Relaxed structures: Cmce Bi2TeO6(110) on R-3m MgAl2Se4(0001)

2 cells of Bi2TeO6(110) on 7 of MgAl2Se4(0001), with [1-12] along [41-50]; the film is strained by +2.4% and −4.6% in the plane and +0.4% along its normal. The learned potential PET-MAD placed the film on the substrate, for up to three pairs of terminations. DFT then relaxed up to 6 Å on each side of the interface, with the rest of the substrate held and the rest of the film rigid, and the same atoms of each slab alone.

The interface (28 Al, 32 Bi, 14 Mg, 96 O, 56 Se and 16 Te atoms), relaxed in r2SCAN+rVV10:
242
Lattice="-1.9371 10.0654 0 -7.7483 -6.7102 0 0 0 60.48" pbc="T T F"
Se -7.745 -2.251 7.878
Se -3.871 -2.251 7.878
Se -5.808 1.104 7.878
Se -1.934 1.104 7.878
Se -7.745 4.459 7.878
Se -3.871 4.459 7.878
Se -1.934 7.814 7.878
Al -7.746 -4.488 8.938
Al -5.809 -1.133 8.938
Al -1.935 -1.133 8.938
Al -7.746 2.222 8.938
Al -3.872 2.222 8.938
Al -5.809 5.577 8.938
Al -1.935 5.577 8.938
Se -7.747 -4.474 11.222
Se -5.81 -1.119 11.222
Se -1.936 -1.119 11.222
Se -7.748 2.236 11.222
Se -3.873 2.236 11.222
Se -5.81 5.591 11.222
Se -1.936 5.591 11.222
Mg -7.748 -2.237 12.656
Mg -3.874 -2.237 12.656
Mg -5.811 1.118 12.656
Mg -1.937 1.118 12.656
Mg -7.748 4.473 12.656
Mg -3.874 4.473 12.656
Mg -1.937 7.829 12.656
Se -5.811 -3.355 14.088
Se -7.748 0 14.088
Se -3.874 0 14.088
Se 0 0 14.088
Se -5.811 3.355 14.088
Se -1.937 3.355 14.088
Se -3.874 6.71 14.088
Al -5.811 -3.355 16.373
Al -7.748 0 16.373
Al -3.874 0 16.373
Al 0 0 16.373
Al -5.811 3.355 16.373
Al -1.937 3.355 16.373
Al -3.874 6.71 16.373
Se -7.748 -2.237 17.425
Se -3.874 -2.237 17.425
Se -5.811 1.118 17.425
Se -1.937 1.118 17.425
Se -7.748 4.473 17.425
Se -3.874 4.473 17.425
Se -1.937 7.829 17.425
Se -5.811 -3.355 20.743
Se -7.748 0 20.743
Se -3.874 0 20.743
Se 0 0 20.743
Se -5.811 3.355 20.743
Se -1.937 3.355 20.743
Se -3.874 6.71 20.743
Al -7.748 -2.237 21.795
Al -3.874 -2.237 21.795
Al -5.811 1.118 21.795
Al -1.937 1.118 21.795
Al -7.748 4.473 21.795
Al -3.874 4.473 21.795
Al -1.937 7.829 21.795
Se -7.748 -2.237 24.08
Se -3.874 -2.237 24.08
Se -5.811 1.118 24.08
Se -1.937 1.118 24.08
Se -7.748 4.473 24.08
Se -3.874 4.473 24.08
Se -1.937 7.829 24.08
Mg -5.811 -3.355 25.513
Mg -7.748 0 25.513
Mg -3.874 0 25.513
Mg 0 0 25.513
Mg -5.811 3.355 25.513
Mg -1.937 3.355 25.513
Mg -3.874 6.71 25.513
Se -7.755 -4.483 26.904
Se -5.808 -1.108 26.932
Se -3.877 2.235 26.94
Se -5.802 5.589 26.929
Se -1.938 -1.115 26.986
Se -7.747 2.242 26.967
Se -1.937 5.595 26.965
Al -7.738 -4.498 29.178
Al -5.802 -1.061 29.217
Al -3.87 2.223 29.222
Al -5.776 5.594 29.211
Al -1.949 -1.105 29.279
Al -7.74 2.234 29.256
Al -1.919 5.612 29.257
Se -5.814 -3.341 30.15
Se -1.91 3.337 30.24
Se -7.729 0.005 30.307
Se -3.883 0.022 30.337
Se -9.668 3.368 30.315
Se -5.791 3.371 30.295
Se -3.875 6.713 30.318
O -4.8 -2.413 33.033
O -1.909 5.891 33.033
Bi -3.549 3.976 33.231
Bi -6.385 -4.438 33.261
O -8.046 -2.859 33.487
O -2.373 -1.147 33.622
O -5.26 5.517 33.558
O -7.284 0.565 33.701
O -0.4 1.124 33.878
O -2.847 2.019 33.898
O -5.261 2.786 33.889
O -7.693 3.646 33.941
Te -3.24 -2.724 33.96
Te -8.083 -1.06 33.969
Bi -4.597 0.843 34.523
Bi -9.453 2.512 34.532
O -3.552 7.002 35.135
O -6.46 -1.364 35.161
O -6.325 -4.128 35.486
Bi -1.416 2.127 35.504
Bi -6.264 3.783 35.536
O -3.458 4.25 35.475
O -4.047 -2.604 35.674
O -1.156 5.704 35.676
O -3.152 0.907 36.334
O -0.708 0.122 36.356
O -5.552 1.774 36.36
O -8.007 2.57 36.366
Te -5.815 -2.598 36.494
Te -2.923 5.773 36.485
Bi -2.565 -0.992 37.316
Bi -7.416 0.673 37.318
O -5.108 -1.125 37.4
O -4.567 6.003 37.446
O -2.208 7.251 37.379
O -7.463 -2.387 37.454
O -5.269 -3.888 37.864
O -2.372 4.493 37.863
Bi -4.19 2.127 38.123
Bi -9.03 3.807 38.123
O -1.096 2.21 38.357
O -5.938 3.888 38.357
O -1.072 -0.604 39.017
O -3.518 0.122 38.985
O -5.915 1.074 39.017
O -8.361 1.8 38.985
Te -0.843 3.953 38.991
Te -5.685 5.63 38.991
O -3.503 -2.693 39.637
O -8.345 -1.016 39.637
Bi -5.244 -0.983 39.851
Bi -2.339 7.405 39.851
O -7.098 -3.271 40.108
O -4.192 5.117 40.108
O -2.028 3.467 40.452
O -6.871 5.145 40.452
Bi -1.994 0.528 40.704
Bi -6.837 2.205 40.704
O -7.297 -5.945 40.915
O -4.391 2.443 40.915
O -3.805 -0.67 41.534
O -8.647 1.008 41.534
Te -6.449 -4.397 41.553
O -6.183 0.267 41.572
Te -3.543 3.991 41.553
O -3.277 8.655 41.572
O -5.596 -2.856 42.2
O -2.691 5.532 42.2
Bi -3.151 -2.61 42.41
Bi -7.993 -0.932 42.41
O -7.958 -3.875 42.656
O -5.053 4.513 42.656
O -2.9 2.87 43.003
O -7.743 4.547 43.003
Bi -4.747 0.572 43.259
Bi -1.841 8.96 43.259
O -1.651 0.606 43.476
O -6.494 2.284 43.476
O -4.074 -1.482 44.105
O -6.47 -0.53 44.136
O -8.916 0.196 44.105
Te -1.398 2.349 44.111
Te -6.241 4.026 44.111
O -3.565 7.858 44.136
O -1.153 4.09 44.756
O -5.995 5.768 44.756
Bi -5.8 -2.587 44.971
Bi -2.894 5.801 44.971
O -7.653 -4.875 45.228
O -4.747 3.513 45.228
O -2.584 1.863 45.572
O -7.427 3.541 45.572
Bi -2.549 -1.076 45.823
Bi -7.392 0.601 45.823
O -4.947 0.839 46.035
O -2.041 9.227 46.035
Te -7.004 -6.001 46.673
O -4.36 -2.274 46.654
O -6.738 -1.337 46.692
Te -4.099 2.387 46.673
O -1.455 6.114 46.654
O -3.833 7.051 46.692
O -6.152 -4.46 47.32
O -3.246 3.928 47.32
Bi -8.517 -2.504 47.536
Bi -5.611 5.884 47.536
O -0.803 1.229 47.812
O -5.646 2.907 47.812
O -2.39 -1.036 48.269
O -7.232 0.642 48.269
O -3.452 1.435 48.259
O -8.295 3.113 48.259
Bi -5.295 -1.05 48.352
Bi -2.389 7.337 48.352
Te -2.017 0.557 49.2
Te -6.859 2.234 49.2
O -4.532 -3.076 49.305
O -6.944 -2.187 49.326
O -1.627 5.312 49.305
O -4.038 6.201 49.326
O -5.456 1.127 49.997
O -2.55 9.514 49.997
Bi -6.321 -4.224 50.154
Bi -3.416 4.164 50.154
O -1.466 2.054 50.259
O -6.308 3.731 50.259
O -3.293 -0.056 50.527
O -8.136 1.622 50.527
Bi -8.034 -1.261 51.139
Bi -5.128 7.127 51.139
Te -4.739 0.746 51.72
Te -1.834 9.133 51.72
O -4.905 -4.055 51.789
O -7.363 -3.241 51.758
O -1.999 4.333 51.789
O -4.457 5.147 51.758
O -5.104 -1.009 52.106
O -2.199 7.379 52.106
O -3.587 2.149 52.187
O -8.43 3.827 52.187
Bi -1.348 2.349 52.511
Bi -6.191 4.027 52.511
O -1.292 -0.063 52.604
O -6.134 1.615 52.604

The strained slab of Cmce Bi2TeO6(110) alone (32 Bi, 96 O and 16 Te atoms), relaxed in r2SCAN+rVV10:
144
Lattice="-1.9371 10.0654 0 -7.7483 -6.7102 0 0 0 33.6" pbc="T T F"
Bi -6.4 -4.408 7.148
O -4.859 -2.54 7.055
Bi -3.494 3.981 7.147
O -1.951 5.846 7.053
O -8.046 -2.861 7.47
O -5.143 5.524 7.47
O -2.459 -1.132 7.58
O -7.298 0.548 7.578
Te -3.244 -2.738 7.94
Te -8.085 -1.057 7.939
O -0.392 1.137 7.852
O -2.829 2.038 7.893
O -5.233 2.816 7.852
O -7.67 3.713 7.891
Bi -4.577 0.874 8.502
Bi -9.42 2.55 8.499
O -6.458 -1.336 9.126
O -3.554 7.051 9.128
O -6.324 -4.105 9.413
O -3.419 4.282 9.413
Bi -1.392 2.147 9.484
Bi -6.235 3.822 9.484
O -4.041 -2.617 9.656
O -1.134 5.77 9.654
O -0.698 0.129 10.326
O -3.141 0.922 10.313
O -5.54 1.806 10.328
O -7.988 2.601 10.312
Te -5.818 -2.591 10.45
Te -2.911 5.795 10.45
Bi -2.562 -0.98 11.284
Bi -7.406 0.698 11.283
O -7.466 -2.377 11.414
O -5.108 -1.12 11.364
O -4.559 6.01 11.414
O -2.204 7.268 11.364
O -5.273 -3.883 11.825
O -2.368 4.503 11.826
Bi -4.185 2.145 12.094
Bi -9.028 3.823 12.093
O -1.093 2.226 12.325
O -5.936 3.904 12.325
O -1.069 -0.588 12.984
O -3.516 0.138 12.953
O -5.912 1.09 12.984
O -8.358 1.816 12.953
Te -0.84 3.969 12.959
Te -5.683 5.646 12.959
O -3.5 -2.678 13.604
O -8.343 -1 13.604
Bi -5.242 -0.967 13.819
Bi -2.336 7.421 13.819
O -7.095 -3.255 14.076
O -4.189 5.133 14.076
O -2.026 3.483 14.42
O -6.869 5.161 14.42
Bi -1.991 0.544 14.671
Bi -6.834 2.221 14.671
O -7.294 -5.929 14.883
O -4.389 2.459 14.883
Te -6.446 -4.381 15.521
O -3.802 -0.654 15.502
O -6.18 0.283 15.54
O -8.645 1.024 15.502
Te -3.541 4.007 15.521
O -3.275 8.67 15.54
O -5.594 -2.84 16.168
O -2.688 5.548 16.168
Bi -3.148 -2.594 16.378
Bi -7.991 -0.916 16.378
O -7.956 -3.859 16.624
O -5.05 4.529 16.624
O -2.897 2.886 16.971
O -7.74 4.563 16.971
Bi -4.745 0.588 17.227
Bi -1.839 8.976 17.227
O -1.649 0.622 17.444
O -6.492 2.3 17.444
O -4.071 -1.466 18.073
O -6.468 -0.514 18.104
O -8.914 0.212 18.073
Te -1.396 2.365 18.078
Te -6.239 4.042 18.078
O -3.562 7.874 18.104
O -1.15 4.106 18.724
O -5.993 5.784 18.724
Bi -5.798 -2.571 18.939
Bi -2.892 5.817 18.939
O -7.651 -4.859 19.195
O -4.745 3.529 19.195
O -2.582 1.879 19.54
O -7.424 3.557 19.54
Bi -2.547 -1.06 19.791
Bi -7.39 0.617 19.791
O -4.944 0.855 20.002
O -2.039 9.243 20.002
Te -7.002 -5.985 20.641
O -4.358 -2.258 20.622
Te -4.096 2.403 20.641
O -1.452 6.13 20.622
O -6.736 -1.321 20.66
O -3.83 7.066 20.66
O -6.149 -4.444 21.288
O -3.244 3.944 21.288
Bi -8.514 -2.488 21.503
Bi -5.609 5.899 21.503
O -0.8 1.245 21.78
O -5.643 2.923 21.78
O -2.387 -1.02 22.237
O -7.23 0.658 22.237
O -3.45 1.451 22.227
O -8.293 3.129 22.227
Bi -5.292 -1.035 22.32
Bi -2.387 7.353 22.32
Te -2.014 0.573 23.168
Te -6.857 2.25 23.168
O -4.53 -3.06 23.273
O -6.941 -2.171 23.294
O -1.624 5.328 23.273
O -4.036 6.217 23.294
O -5.454 1.142 23.965
O -2.548 9.53 23.965
Bi -6.319 -4.208 24.122
Bi -3.413 4.179 24.122
O -1.463 2.07 24.227
O -6.306 3.747 24.227
O -3.291 -0.04 24.495
O -8.133 1.637 24.495
Bi -8.031 -1.245 25.107
Bi -5.126 7.143 25.107
O -7.36 -3.225 25.726
Te -4.737 0.761 25.688
O -4.455 5.163 25.726
Te -1.831 9.149 25.688
O -4.902 -4.039 25.756
O -1.997 4.348 25.756
O -5.102 -0.993 26.073
O -2.196 7.395 26.073
O -3.585 2.165 26.155
O -8.428 3.843 26.155
Bi -1.346 2.365 26.478
Bi -6.189 4.043 26.478
O -1.289 -0.047 26.572
O -6.132 1.631 26.572

The interface (28 Al, 32 Bi, 14 Mg, 96 O, 56 Se and 16 Te atoms), relaxed in r2SCAN+rVV10:
242
Lattice="-1.9371 10.0654 0 -7.7483 -6.7102 0 0 0 60.48" pbc="T T F"
Se -7.745 -2.251 7.59
Se -3.871 -2.251 7.59
Se -5.808 1.104 7.59
Se -1.934 1.104 7.59
Se -7.745 4.459 7.59
Se -3.871 4.459 7.59
Se -1.934 7.814 7.59
Al -7.746 -4.488 8.65
Al -5.809 -1.133 8.65
Al -1.935 -1.133 8.65
Al -7.746 2.222 8.65
Al -3.872 2.222 8.65
Al -5.809 5.577 8.65
Al -1.935 5.577 8.65
Se -7.747 -4.474 10.933
Se -5.81 -1.119 10.933
Se -1.936 -1.119 10.933
Se -7.748 2.236 10.933
Se -3.873 2.236 10.933
Se -5.81 5.591 10.933
Se -1.936 5.591 10.933
Mg -7.748 -2.237 12.367
Mg -3.874 -2.237 12.367
Mg -5.811 1.118 12.367
Mg -1.937 1.118 12.367
Mg -7.748 4.473 12.367
Mg -3.874 4.473 12.367
Mg -1.937 7.829 12.367
Se -5.811 -3.355 13.8
Se -7.748 0 13.8
Se -3.874 0 13.8
Se 0 0 13.8
Se -5.811 3.355 13.8
Se -1.937 3.355 13.8
Se -3.874 6.71 13.8
Al -5.811 -3.355 16.085
Al -7.748 0 16.085
Al -3.874 0 16.085
Al 0 0 16.085
Al -5.811 3.355 16.085
Al -1.937 3.355 16.085
Al -3.874 6.71 16.085
Se -7.748 -2.237 17.137
Se -3.874 -2.237 17.137
Se -5.811 1.118 17.137
Se -1.937 1.118 17.137
Se -7.748 4.473 17.137
Se -3.874 4.473 17.137
Se -1.937 7.829 17.137
Se -5.811 -3.355 20.455
Se -7.748 0 20.455
Se -3.874 0 20.455
Se 0 0 20.455
Se -5.811 3.355 20.455
Se -1.937 3.355 20.455
Se -3.874 6.71 20.455
Al -7.748 -2.237 21.507
Al -3.874 -2.237 21.507
Al -5.811 1.118 21.507
Al -1.937 1.118 21.507
Al -7.748 4.473 21.507
Al -3.874 4.473 21.507
Al -1.937 7.829 21.507
Se -7.748 -2.237 23.792
Se -3.874 -2.237 23.792
Se -5.811 1.118 23.792
Se -1.937 1.118 23.792
Se -7.748 4.473 23.792
Se -3.874 4.473 23.792
Se -1.937 7.829 23.792
Mg -5.811 -3.355 25.224
Mg -7.748 0 25.224
Mg -3.874 0 25.224
Mg 0 0 25.224
Mg -5.811 3.355 25.224
Mg -1.937 3.355 25.224
Mg -3.874 6.71 25.224
Se -7.734 -4.49 26.584
Se -5.814 -1.123 26.579
Se -1.927 -1.11 26.641
Se -7.735 2.242 26.634
Se -3.888 2.227 26.57
Se -5.818 5.611 26.633
Se -1.957 5.601 27.126
Al -7.695 -4.567 28.843
Al -5.83 -1.153 28.838
Al -3.944 2.22 28.83
Al -1.887 -1.157 28.917
Al -7.665 2.255 28.909
Al -5.784 5.651 28.909
Al -1.934 5.605 29.671
Se -3.869 -0.017 29.828
Se -1.934 3.085 29.826
Se -5.857 -3.358 29.942
Se -5.757 3.42 29.931
Se -7.529 0.106 30.019
Se -9.616 3.313 29.981
Se -4.079 6.844 30.148
O -1.912 5.398 31.585
O -6.137 1.402 32.454
Bi -5.208 -0.901 32.603
Bi -1.288 2.54 32.804
O -3.547 1.796 32.923
O -7.475 -1.733 33.054
O -5.688 4.288 33.116
O -2.083 7.696 33.139
Te -1.216 6.09 33.203
O -3.179 -1.207 33.335
O -1.206 0.476 33.284
O -6.979 -4.63 33.367
O -5.027 -2.934 33.381
Te -5.147 2.593 33.46
Bi -8.893 3.322 33.944
Bi -4.973 6.738 33.989
O -2.416 5.071 34.285
O -5.326 -0.343 34.856
O -8.117 0.049 34.907
Bi -2.625 0.076 34.942
O -6.431 2.231 34.879
Bi -6.428 -3.341 34.988
O -1.359 2.736 35.099
O -4.13 3.125 35.096
O -2.465 9.587 35.701
O -6.38 -5.468 35.846
O -2.587 -2.02 35.833
O -6.293 6.201 35.76
Te -6.567 0.584 35.938
Te -2.6 3.895 35.931
O -3.784 5.128 36.678
Bi -2.356 7.619 36.736
Bi -6.206 4.232 36.752
O -7.802 1.599 36.897
O -1.2 4.845 36.87
O -5.154 1.428 36.975
O -6.534 -0.866 37.231
O -2.668 2.595 37.368
Bi -7.81 -5.642 37.539
Bi -3.948 -2.288 37.57
O -6.884 -3.389 37.798
O -3.01 -0.034 37.798
Te -7.766 -1.865 38.432
Te -3.892 1.49 38.432
O -5.797 5.637 38.427
O -1.923 8.992 38.427
O -7.799 4.055 38.458
O -3.925 7.41 38.458
O -8.64 -0.339 39.078
O -4.766 3.016 39.078
Bi -7.658 1.896 39.293
Bi -3.784 5.251 39.293
O -5.088 0.459 39.549
O -1.213 3.814 39.549
O -6.484 -1.876 39.894
O -2.61 1.48 39.894
Bi -5.426 -4.618 40.145
Bi -1.551 -1.263 40.145
O -7.785 -5.305 40.357
O -3.91 -1.95 40.357
Te -5.272 -0.827 40.995
O -9.111 1.652 40.976
Te -1.398 2.528 40.995
O -7.25 3.404 41.014
O -5.237 5.007 40.976
O -3.376 6.76 41.014
O -6.636 0.288 41.642
O -2.762 3.643 41.642
Bi -5.124 2.963 41.852
Bi -1.25 6.319 41.852
O -7.938 -3.138 42.098
O -4.064 0.218 42.098
O -5.453 -2.107 42.444
O -1.579 1.248 42.444
Bi -8.697 3.155 42.701
Bi -4.822 6.51 42.701
O -5.773 -4.672 42.918
O -1.899 -1.317 42.918
O -8.56 0.998 43.547
O -4.686 4.354 43.547
Te -6.654 -3.148 43.552
Te -2.78 0.207 43.552
O -6.687 2.771 43.578
O -2.813 6.127 43.578
O -7.529 -1.622 44.198
O -3.655 1.733 44.198
Bi -6.546 0.613 44.413
Bi -2.672 3.968 44.413
O -7.851 -4.179 44.669
O -3.976 -0.824 44.669
O -5.373 -3.159 45.013
O -1.499 0.196 45.013
Bi -6.251 4.164 45.265
Bi -2.377 7.519 45.265
O -8.61 3.477 45.476
O -4.736 6.832 45.476
Te -4.161 -2.111 46.115
O -8 0.369 46.096
Te -0.287 1.245 46.115
O -6.139 2.121 46.133
O -4.125 3.724 46.096
O -2.265 5.476 46.133
O -5.525 -0.996 46.762
O -1.65 2.36 46.762
Bi -7.916 -1.634 46.957
Bi -4.042 1.722 46.957
O -6.781 -4.394 47.199
O -2.907 -1.039 47.199
O -4.352 -3.336 47.662
O -0.478 0.019 47.662
Bi -7.571 1.88 47.885
Bi -3.697 5.235 47.885
O -6.476 4.116 48.003
O -2.602 7.472 48.003
Te -5.527 -4.506 48.661
Te -1.652 -1.151 48.661
O -7.479 -0.264 48.702
O -5.567 1.498 48.698
O -3.605 3.091 48.702
O -1.693 4.853 48.698
O -6.441 -3.038 49.5
O -2.566 0.317 49.5
O -6.77 -5.636 49.6
O -2.896 -2.281 49.6
Bi -5.389 -0.622 49.588
Bi -1.515 2.733 49.588
O -7.567 2.175 50.345
O -3.693 5.53 50.345
Bi -8.897 -0.566 50.448
Bi -5.023 2.789 50.448
O -6.41 5.458 50.364
O -2.536 8.813 50.364
Te -8.91 3.242 51.148
Te -5.036 6.597 51.148
O -6.807 -0.906 51.249
O -4.824 0.774 51.185
O -2.932 2.449 51.249
O -0.95 4.129 51.185
O -4.425 -2.139 51.558
O -0.551 1.217 51.558
Bi -6.648 -2.917 51.745
Bi -2.773 0.438 51.745
O -8.475 2.867 52.869
O -4.601 6.222 52.869

The strained slab of Cmce Bi2TeO6(110) alone (32 Bi, 96 O and 16 Te atoms), relaxed in r2SCAN+rVV10:
144
Lattice="-1.9371 10.0654 0 -7.7483 -6.7102 0 0 0 33.6" pbc="T T F"
O -6.049 1.351 6.548
O -2.172 4.707 6.545
Bi -5.238 -0.874 6.749
Bi -1.364 2.483 6.749
O -5.79 4.227 7.079
O -1.915 7.585 7.078
O -7.398 -1.557 7.169
O -3.522 1.797 7.17
O -7.099 -4.568 7.537
O -5.098 -2.913 7.541
O -3.225 -1.213 7.538
O -1.223 0.444 7.539
Te -5.161 2.609 7.579
Te -1.289 5.965 7.578
Bi -8.918 3.372 8.162
Bi -5.043 6.726 8.162
O -5.329 -0.344 9.007
O -6.422 2.208 8.998
O -1.457 3.012 9.008
O -2.547 5.563 9
Bi -6.503 -3.308 9.148
Bi -2.626 0.047 9.148
O -8.108 0.042 9.165
O -4.236 3.395 9.168
O -6.33 6.189 9.919
O -2.452 9.545 9.921
O -6.448 -5.425 10.007
O -2.575 -2.071 10.007
Te -6.54 0.596 10.125
Te -2.668 3.95 10.127
Bi -6.2 4.237 10.946
Bi -2.326 7.592 10.945
O -5.102 1.447 11.116
O -7.752 1.644 11.081
O -1.228 4.802 11.117
O -3.879 4.999 11.082
O -6.526 -0.854 11.424
O -2.651 2.499 11.424
Bi -7.807 -5.657 11.762
Bi -3.933 -2.303 11.762
O -6.878 -3.389 11.999
O -3.004 -0.034 11.999
Te -7.76 -1.865 12.633
Te -3.885 1.49 12.633
O -5.791 5.636 12.627
O -1.917 8.991 12.627
O -7.793 4.054 12.658
O -3.918 7.409 12.658
O -8.634 -0.339 13.279
O -4.76 3.016 13.279
Bi -7.652 1.896 13.493
Bi -3.777 5.251 13.493
O -5.082 0.458 13.75
O -1.207 3.814 13.75
O -6.478 -1.876 14.094
O -2.604 1.479 14.094
Bi -5.419 -4.619 14.345
Bi -1.545 -1.263 14.345
O -7.778 -5.306 14.557
O -3.904 -1.95 14.557
Te -5.266 -0.828 15.195
O -9.105 1.652 15.176
Te -1.392 2.527 15.195
O -7.244 3.404 15.214
O -5.231 5.007 15.176
O -3.37 6.759 15.214
O -6.63 0.287 15.842
O -2.755 3.642 15.842
Bi -5.118 2.963 16.052
Bi -1.244 6.318 16.052
O -7.932 -3.138 16.298
O -4.058 0.217 16.298
O -5.447 -2.107 16.645
O -1.573 1.248 16.645
Bi -8.691 3.155 16.901
Bi -4.816 6.51 16.901
O -5.767 -4.673 17.118
O -1.892 -1.318 17.118
O -8.553 0.998 17.747
O -4.679 4.353 17.747
Te -6.648 -3.149 17.752
Te -2.774 0.206 17.752
O -6.681 2.771 17.778
O -2.807 6.126 17.778
O -7.523 -1.623 18.398
O -3.648 1.732 18.398
Bi -6.54 0.612 18.613
Bi -2.666 3.968 18.613
O -7.844 -4.18 18.869
O -3.97 -0.825 18.869
O -5.367 -3.159 19.214
O -1.493 0.196 19.214
Bi -6.245 4.164 19.465
Bi -2.371 7.519 19.465
O -8.604 3.477 19.677
O -4.73 6.832 19.677
Te -4.155 -2.111 20.315
O -7.993 0.369 20.296
Te -0.281 1.244 20.315
O -6.133 2.121 20.334
O -4.119 3.724 20.296
O -2.259 5.476 20.334
O -5.518 -0.996 20.962
O -1.644 2.359 20.962
Bi -7.91 -1.634 21.157
Bi -4.036 1.721 21.157
O -6.775 -4.395 21.399
O -2.901 -1.04 21.399
O -4.346 -3.337 21.862
O -0.472 0.018 21.862
Bi -7.565 1.88 22.085
Bi -3.691 5.235 22.085
O -6.47 4.116 22.203
O -2.596 7.471 22.203
Te -5.52 -4.506 22.861
Te -1.646 -1.151 22.861
O -7.473 -0.265 22.902
O -5.561 1.497 22.898
O -3.599 3.09 22.902
O -1.687 4.852 22.898
O -6.434 -3.039 23.701
O -2.56 0.316 23.701
O -6.764 -5.636 23.801
O -2.89 -2.281 23.801
Bi -5.383 -0.622 23.788
Bi -1.509 2.733 23.788
O -7.561 2.174 24.545
O -3.687 5.529 24.545
Bi -8.891 -0.567 24.648
Bi -5.017 2.788 24.648
O -6.404 5.457 24.565
O -2.53 8.812 24.565
Te -8.904 3.242 25.349
Te -5.03 6.597 25.349
O -6.801 -0.907 25.449
O -4.818 0.774 25.386
O -2.926 2.448 25.449
O -0.944 4.129 25.386
O -4.419 -2.139 25.758
O -0.545 1.216 25.758
Bi -6.641 -2.917 25.945
Bi -2.767 0.438 25.945
O -8.469 2.866 27.07
O -4.595 6.222 27.07
